Relaxed surfaces of CaMg4Zn4P6 (P-3m1)

Miller indices refer to the conventional cell with roughly a = 4.0 Å, c = 19.9 Å. A slab's termination, or an adsorbate's site, needn't be the most stable one. Unless it was free, the lattice is the bulk crystal's, which may come from another functional.

A (0001) slab (1 Ca, 4 Mg, 6 P and 4 Zn atoms), relaxed in r2SCAN:
15
Lattice="4.0197 0 0 -2.0099 3.4812 0 0 0 33.1262" pbc="T T F"
Zn 0 2.321 7.81
P 2.01 1.16 8.144
Mg 0 0 9.869
P 0 2.321 11.388
Mg 2.01 1.16 12.219
Zn 0 2.321 14.005
P 2.01 1.16 14.777
Ca 0 0 16.563
P 0 2.321 18.349
Zn 2.01 1.16 19.122
Mg 0 2.321 20.907
P 2.01 1.16 21.738
Mg 0 0 23.258
P 0 2.321 24.983
Zn 2.01 1.16 25.316

A (01-13) slab (4 Ca, 16 Mg, 24 P and 16 Zn atoms), relaxed in r2SCAN:
60
Lattice="4.0197 0 0 -2.0099 22.4158 0 0 0 26.262" pbc="T T F"
Mg 2.01 4.426 7.652
P 0 5.786 8.01
Zn 2.01 19.036 7.996
Zn 0 11.772 8.124
P 0 20.275 8.227
P 2.01 13.004 8.305
Ca 2.01 22.399 8.511
P 2.01 2.121 8.617
Mg 2.01 7.628 8.64
P 2.01 16.729 8.64
Mg 0 14.916 8.729
P 0 9.516 8.785
Zn 0 3.202 9.428
Mg 0 17.921 9.486
Zn 2.01 10.639 9.607
Mg 0 5.937 10.517
Zn 2.01 13.287 10.707
Zn 0 20.641 10.673
P 2.01 7.228 11.261
P 0 14.538 11.358
P 2.01 21.892 11.356
Mg 0 9.159 11.536
Ca 2.01 1.616 11.565
Mg 2.01 16.483 11.554
P 0 3.736 11.808
P 0 18.368 11.919
P 2.01 11.106 11.951
Zn 2.01 4.957 12.478
Zn 0 12.314 12.535
Mg 2.01 19.641 12.564
Mg 2.01 7.641 13.698
Zn 0 14.968 13.727
Zn 2.01 22.324 13.784
P 0 8.913 14.343
P 2.01 16.175 14.311
P 2.01 1.13 14.454
Ca 0 3.25 14.697
Mg 2.01 10.799 14.708
Mg 0 18.123 14.726
P 2.01 5.39 14.906
P 0 12.744 14.904
P 2.01 20.054 15.001
Zn 0 6.64 15.589
Zn 2.01 13.995 15.555
Mg 0 21.344 15.745
Zn 2.01 16.643 16.655
Zn 2.01 1.664 16.834
Mg 0 9.36 16.776
Mg 0 12.365 17.533
P 0 17.766 17.477
P 0 2.745 17.645
P 2.01 10.553 17.622
Mg 2.01 19.654 17.622
Ca 2.01 4.883 17.751
P 0 7.007 18.035
P 2.01 14.278 17.957
Zn 0 15.51 18.138
Zn 2.01 8.246 18.266
P 0 21.496 18.252
Mg 0 0.44 18.61
